Relaxed structures from a DFT study of these cases:
- bis(cyclopentadienyl)ruthenium adsorbed on a full inhibitor layer of butanethiol (bound by BuSH → C4H9S* + ½ H2; 5.7 per nm²) on bare Ru(0001)
- the reaction [C4H9S]* + RuCp2 → C5H5* + [C4H9S]Ru(C5H5) (RuCp2 = bis(cyclopentadienyl)ruthenium) at a full inhibitor layer of butanethiol (bound by BuSH → C4H9S* + ½ H2; 5.7 per nm²) on bare Ru(0001)
- the reaction RuCp2 → C10H9Ru* + H* (by C-H scission; RuCp2 = bis(cyclopentadienyl)ruthenium) at a full inhibitor layer of butanethiol (bound by BuSH → C4H9S* + ½ H2; 5.7 per nm²) on bare Ru(0001)
- bis(cyclopentadienyl)ruthenium adsorbed on a full inhibitor layer of butanethiol (bound by BuSH → C4H9S* + ½ H2; 5.7 per nm²), less one molecule per cell, on bare Ru(0001)
- the reaction RuCp2 → C10H9Ru* + H* (by C-H scission; RuCp2 = bis(cyclopentadienyl)ruthenium) at a full inhibitor layer of butanethiol (bound by BuSH → C4H9S* + ½ H2; 5.7 per nm²), less one molecule per cell, on bare Ru(0001)
- the reaction [C4H9S]* + RuCp2 → C5H5* + [C4H9S]Ru(C5H5) (RuCp2 = bis(cyclopentadienyl)ruthenium) at a full inhibitor layer of butanethiol (bound by BuSH → C4H9S* + ½ H2; 5.7 per nm²), less one molecule per cell, on bare Ru(0001)

They can include metastable forms and reference structures, such as a clean host or a free molecule. Learned potentials proposed many of the starting structures, and made any amorphous part.

A slab (C42H82Ru101S8), relaxed in r2SCAN+rVV10 with the first 50 atoms held:
233
Lattice="13.485 0 0 -6.7425 11.6784 0 0 0 30" pbc="T T F"
Ru 0 1.557 6
Ru 2.697 1.557 6
Ru 5.394 1.557 6
Ru 8.091 1.557 6
Ru 10.788 1.557 6
Ru -1.349 3.893 6
Ru 1.348 3.893 6
Ru 4.045 3.893 6
Ru 6.742 3.893 6
Ru 9.439 3.893 6
Ru -2.697 6.229 6
Ru 0 6.229 6
Ru 2.697 6.229 6
Ru 5.394 6.229 6
Ru 8.091 6.229 6
Ru -4.046 8.564 6
Ru -1.349 8.564 6
Ru 1.348 8.564 6
Ru 4.045 8.564 6
Ru 6.742 8.564 6
Ru -5.394 10.9 6
Ru -2.697 10.9 6
Ru 0 10.9 6
Ru 2.697 10.9 6
Ru 5.394 10.9 6
Ru 1.348 0.779 8.126
Ru 4.045 0.779 8.126
Ru 6.742 0.779 8.126
Ru 9.439 0.779 8.126
Ru 12.136 0.779 8.126
Ru 0 3.114 8.126
Ru 2.697 3.114 8.126
Ru 5.394 3.114 8.126
Ru 8.091 3.114 8.126
Ru 10.788 3.114 8.126
Ru -1.349 5.45 8.126
Ru 1.348 5.45 8.126
Ru 4.045 5.45 8.126
Ru 6.742 5.45 8.126
Ru 9.439 5.45 8.126
Ru -2.697 7.786 8.126
Ru 0 7.786 8.126
Ru 2.697 7.786 8.126
Ru 5.394 7.786 8.126
Ru 8.091 7.786 8.126
Ru -4.046 10.121 8.126
Ru -1.349 10.121 8.126
Ru 1.348 10.121 8.126
Ru 4.045 10.121 8.126
Ru 6.742 10.121 8.126
Ru 8.096 1.547 10.211
Ru 10.791 1.55 10.238
Ru 5.394 1.553 10.239
Ru 6.734 3.898 10.244
Ru 9.45 3.884 10.246
Ru -2.699 6.234 10.234
Ru -0.002 6.223 10.227
Ru 5.401 6.24 10.232
Ru 8.083 6.236 10.243
Ru -4.044 8.57 10.245
Ru -1.34 8.553 10.233
Ru 4.052 8.564 10.235
Ru 0.009 10.902 10.237
Ru 2.703 10.903 10.245
Ru 0.01 1.563 10.262
Ru 2.678 1.568 10.27
Ru -1.353 3.884 10.254
Ru 1.354 3.883 10.272
Ru 4.037 3.891 10.255
Ru 2.692 6.23 10.265
Ru 1.357 8.557 10.251
Ru 6.738 8.567 10.253
Ru -5.384 10.916 10.268
Ru -2.706 10.899 10.261
Ru 5.402 10.905 10.262
Ru 4.075 0.77 12.301
Ru 6.774 0.779 12.284
Ru 9.422 0.778 12.301
Ru 12.106 0.774 12.327
Ru 5.406 3.1 12.306
Ru 8.088 3.146 12.274
Ru 10.784 3.11 12.316
Ru -1.329 5.445 12.284
Ru 4.056 5.43 12.3
Ru 6.765 5.443 12.32
Ru 9.462 5.43 12.287
Ru 1.328 5.501 12.311
Ru -2.677 7.753 12.298
Ru 0.009 7.814 12.309
Ru 2.705 7.766 12.329
Ru 5.423 7.766 12.318
Ru 8.091 7.78 12.306
Ru -4.035 10.12 12.333
Ru -1.348 10.11 12.29
Ru 1.336 10.116 12.316
Ru 4.051 10.115 12.313
Ru 6.765 10.139 12.308
Ru 1.325 0.73 12.406
Ru -0.036 3.153 12.37
Ru 2.71 3.163 12.4
H 1.372 2.304 13.338
S 4.107 8.544 14.038
S 5.488 1.384 14.066
S 10.702 1.357 14.124
S 7.991 4.586 14.113
S -4.012 8.276 14.078
S 0.09 9.281 14.114
S -0.267 4.705 14.195
S 3.695 4.302 14.284
C -5.395 11.49 14.274
H 6.102 10.483 14.665
H 3.4 0.367 14.899
C 7.136 10.636 14.964
C -4.223 11.47 15.113
H -2.178 5.706 15.226
H 3.069 11.156 15.305
H 3.104 6.333 15.408
H -2.149 3.979 15.517
H 1.738 8.289 15.491
C 10.407 0.327 15.648
H 7.441 2.811 15.608
H 6.206 4.08 15.604
C -1.547 4.889 15.564
H 1.813 5.158 15.585
C 2.895 5.287 15.631
H 9.434 6.4 15.558
H 0.205 7.433 15.642
H 6.48 7.88 15.613
H -1.264 11.22 15.567
C 5.802 0.577 15.704
C 7.281 3.887 15.674
C -4.036 7.477 15.738
C 0.668 8.422 15.655
H 6.891 0.572 15.804
H 5.383 6.557 15.786
H -1.152 2.342 15.899
H 1.361 3.249 15.899
C 4.469 8.494 15.862
H 4.66 11.665 15.945
H 4.702 9.522 16.144
C -5.728 10.064 16.126
H -1.97 7.4 16.224
C 5.609 7.55 16.184
H 8.497 7.764 16.181
C -4.407 10.595 16.218
Ru 0.943 0.499 16.402
H 3.538 8.211 16.358
H -2.661 8.969 16.42
H 8.76 1.445 16.477
C -2.859 7.912 16.589
C -0.414 2.127 16.653
C 0.925 2.622 16.659
C 9.744 1.077 16.786
H 4.038 1.186 16.768
H 7.301 9.387 16.824
H 0.718 10.229 16.797
C 5.123 1.24 16.885
H 5.383 2.301 16.924
H 8.987 4.262 16.916
C 7.912 4.479 16.914
C -0.927 5.129 16.935
H 7.813 5.567 16.893
C 0.353 9.205 16.91
H 10.333 1.964 17.039
H 3.368 3.752 17.04
H 0.061 4.675 16.978
C 3.484 4.834 16.955
H 4.565 5.01 16.95
H -0.731 9.283 17.027
H -3.702 10.428 17.011
H -0.766 6.198 17.093
C 5.918 7.46 17.7
C -0.568 1.25 17.772
C 1.598 2.044 17.778
H 6.997 7.323 17.829
H -1.946 3.513 17.911
H 2.015 11.185 17.885
C 9.605 0.181 18.024
H 12.026 0.723 18.061
H 2.625 2.206 18.06
C -1.749 4.571 18.093
H -2.721 5.06 18.133
H 1.772 5.384 18.128
H 3.029 6.6 18.088
H 5.462 6.552 18.102
C -3.069 7.63 18.085
H 2.041 8.643 18.12
H -1.441 11.168 18.122
H 3.737 11.203 18.097
C 5.545 0.555 18.184
H 7.337 2.847 18.188
C 7.276 3.94 18.191
H 6.207 4.179 18.188
C 2.858 5.521 18.161
H -3.655 6.712 18.188
H 0.716 7.504 18.177
C 0.948 8.573 18.166
H 6.637 0.603 18.27
H 5.882 9.59 18.255
C 0.682 1.185 18.456
H -2.1 7.417 18.548
H -4.741 8.983 18.49
C 5.468 8.631 18.576
H 4.379 8.731 18.582
C -3.758 8.726 18.89
H -3.164 9.644 18.915
H 0.895 0.596 19.337
C 9.444 0.954 19.326
H 8.543 1.57 19.319
H 3.824 0.996 19.429
C 4.906 1.15 19.43
H -0.09 4.149 19.412
C -1.024 4.717 19.423
H 10.294 1.622 19.49
H 5.091 2.226 19.493
H 8.983 4.232 19.496
C 7.923 4.494 19.452
C 3.39 5.005 19.491
H 7.848 5.585 19.482
H -0.64 9.12 19.539
C 0.446 9.213 19.455
H 0.687 10.277 19.495
H 3.176 3.94 19.61
H 4.474 5.133 19.566
H -0.776 5.763 19.631
H 5.784 8.465 19.608
H -3.898 8.402 19.923
H 9.378 0.28 20.182
H 5.303 0.689 20.337
H -1.629 4.349 20.255
H 2.935 5.53 20.333
H 0.891 8.736 20.331
H 7.445 4.102 20.353

A slab (C32H72Ru100S8), relaxed in r2SCAN+rVV10 with the first 50 atoms held:
212
Lattice="13.485 0 0 -6.7425 11.6784 0 0 0 27.5" pbc="T T F"
Ru 0 1.557 6
Ru 2.697 1.557 6
Ru 5.394 1.557 6
Ru 8.091 1.557 6
Ru 10.788 1.557 6
Ru -1.349 3.893 6
Ru 1.348 3.893 6
Ru 4.045 3.893 6
Ru 6.742 3.893 6
Ru 9.439 3.893 6
Ru -2.697 6.229 6
Ru 0 6.229 6
Ru 2.697 6.229 6
Ru 5.394 6.229 6
Ru 8.091 6.229 6
Ru -4.046 8.564 6
Ru -1.349 8.564 6
Ru 1.348 8.564 6
Ru 4.045 8.564 6
Ru 6.742 8.564 6
Ru -5.394 10.9 6
Ru -2.697 10.9 6
Ru 0 10.9 6
Ru 2.697 10.9 6
Ru 5.394 10.9 6
Ru 1.348 0.779 8.126
Ru 4.045 0.779 8.126
Ru 6.742 0.779 8.126
Ru 9.439 0.779 8.126
Ru 12.136 0.779 8.126
Ru 0 3.114 8.126
Ru 2.697 3.114 8.126
Ru 5.394 3.114 8.126
Ru 8.091 3.114 8.126
Ru 10.788 3.114 8.126
Ru -1.349 5.45 8.126
Ru 1.348 5.45 8.126
Ru 4.045 5.45 8.126
Ru 6.742 5.45 8.126
Ru 9.439 5.45 8.126
Ru -2.697 7.786 8.126
Ru 0 7.786 8.126
Ru 2.697 7.786 8.126
Ru 5.394 7.786 8.126
Ru 8.091 7.786 8.126
Ru -4.046 10.121 8.126
Ru -1.349 10.121 8.126
Ru 1.348 10.121 8.126
Ru 4.045 10.121 8.126
Ru 6.742 10.121 8.126
Ru 8.096 1.549 10.219
Ru 5.391 1.552 10.243
Ru 10.794 1.557 10.233
Ru 6.732 3.898 10.25
Ru -2.695 6.235 10.247
Ru -0.005 6.222 10.241
Ru 5.399 6.238 10.23
Ru 8.086 6.234 10.249
Ru -1.347 8.549 10.248
Ru -4.044 8.57 10.236
Ru 4.051 8.566 10.233
Ru 6.742 8.566 10.239
Ru 0.01 10.904 10.243
Ru 2.702 10.905 10.246
Ru 0.014 1.549 10.252
Ru 2.679 1.56 10.258
Ru -1.352 3.885 10.263
Ru 1.357 3.888 10.256
Ru 4.042 3.888 10.259
Ru 9.451 3.887 10.253
Ru 2.694 6.233 10.27
Ru 1.355 8.557 10.258
Ru -5.388 10.91 10.266
Ru -2.704 10.901 10.269
Ru 5.398 10.906 10.258
Ru 1.339 0.779 12.312
Ru 4.016 0.763 12.325
Ru 6.775 0.775 12.298
Ru 9.412 0.759 12.31
Ru 12.171 0.755 12.345
Ru 0.015 3.137 12.333
Ru 5.402 3.095 12.316
Ru 10.789 3.112 12.327
Ru 8.087 3.154 12.283
Ru -1.343 5.439 12.327
Ru 4.054 5.424 12.308
Ru 6.757 5.446 12.319
Ru 9.466 5.426 12.306
Ru 1.352 5.475 12.299
Ru -2.688 7.767 12.316
Ru 0.013 7.81 12.324
Ru 2.706 7.768 12.334
Ru 5.429 7.774 12.312
Ru 8.073 7.798 12.308
Ru -1.343 10.114 12.297
Ru 1.336 10.115 12.324
Ru 4.059 10.123 12.317
Ru -4.058 10.16 12.35
Ru 6.752 10.163 12.289
Ru 2.688 3.141 12.361
S 5.422 1.366 14.038
S 10.748 1.419 14.041
S -4.056 8.51 14.011
S 4.136 8.569 14.034
S 7.996 4.618 14.112
S 0.107 9.277 14.13
S -0.255 4.567 14.182
S 3.624 4.284 14.29
H 3.147 6.35 15.39
H 1.754 5.271 15.497
H 6.645 8.121 15.53
H 1.741 8.228 15.503
H 3.783 11.246 15.468
H 7.65 2.808 15.644
H -1.342 2.953 15.566
H 6.272 3.93 15.596
H -2.211 4.497 15.592
C 2.838 5.325 15.602
H -2.134 7.178 15.646
H -1.564 11.275 15.584
C 5.494 0.634 15.725
C 10.815 0.594 15.698
C 7.36 3.859 15.678
C -1.225 4.03 15.673
C 0.72 8.546 15.723
H 8.847 7.115 15.832
C -4.069 8.047 15.794
C 4.605 8.642 15.827
H 5.619 6.744 15.859
H 0.113 7.653 15.89
H 6.549 0.642 16.009
H 11.869 0.611 15.991
H 4.814 9.694 16.017
C 5.809 7.783 16.153
C -2.66 7.868 16.318
H -4.621 8.835 16.311
H -2.133 8.826 16.254
H 3.596 1.407 16.359
H 3.72 8.352 16.401
H 8.876 1.088 16.477
C 4.63 1.373 16.723
H 1.252 10.397 16.679
C 9.928 1.205 16.762
H 10.116 2.282 16.836
H 4.966 2.411 16.8
H 7.721 5.638 16.808
H 0.505 3.97 16.936
H 8.997 4.441 16.934
C 7.907 4.565 16.898
C 0.632 9.515 16.885
C -0.509 4.385 16.959
H 4.406 4.843 16.991
C 3.309 4.868 16.972
H -0.401 5.473 17.037
H -0.396 9.88 16.978
H 2.977 3.84 17.157
H 7.093 9.833 17.514
C 6.176 7.865 17.638
H -3.088 6.348 17.779
C -2.623 7.341 17.752
H 7.091 7.287 17.796
H 3.139 6.806 17.868
H -1.575 7.195 18.037
H -2.451 11.371 18.02
C 10.181 0.544 18.117
C 4.689 0.712 18.096
H -1.292 2.759 18.124
H 1.717 5.812 18.068
C 2.811 5.785 18.083
H 3.164 11.162 18.06
H 7.393 2.968 18.246
C -1.239 3.852 18.188
C 7.285 4.057 18.195
H -2.275 4.21 18.18
H 6.208 4.254 18.175
H 5.401 7.372 18.237
H 2.132 8.732 18.227
C 1.047 8.878 18.211
C 6.394 9.284 18.154
H 5.465 9.856 18.183
H 11.257 0.566 18.326
H 0.61 7.875 18.279
H 5.738 0.605 18.401
H -4.374 8.324 18.595
H -2.889 9.263 18.72
C -3.299 8.25 18.77
H 2.883 1.632 18.87
H 8.355 1.192 19.097
C 3.93 1.496 19.156
H 6.801 9.274 19.167
C 9.435 1.218 19.259
H 9.73 2.267 19.346
H 4.368 2.49 19.282
C 7.905 4.702 19.427
H 7.749 5.784 19.422
C 0.614 9.7 19.416
H 1.024 10.711 19.372
H 0.468 3.9 19.522
C -0.563 4.259 19.49
H 8.983 4.528 19.462
C 3.296 5.377 19.466
H 4.389 5.366 19.513
H -0.475 9.788 19.453
H -0.535 5.348 19.593
H 2.946 4.375 19.726
H -3.154 7.883 19.787
H 3.952 0.994 20.125
H 9.639 0.731 20.215
H 2.938 6.064 20.235
H 7.475 4.307 20.35
H -1.084 3.854 20.359
H 0.946 9.246 20.352
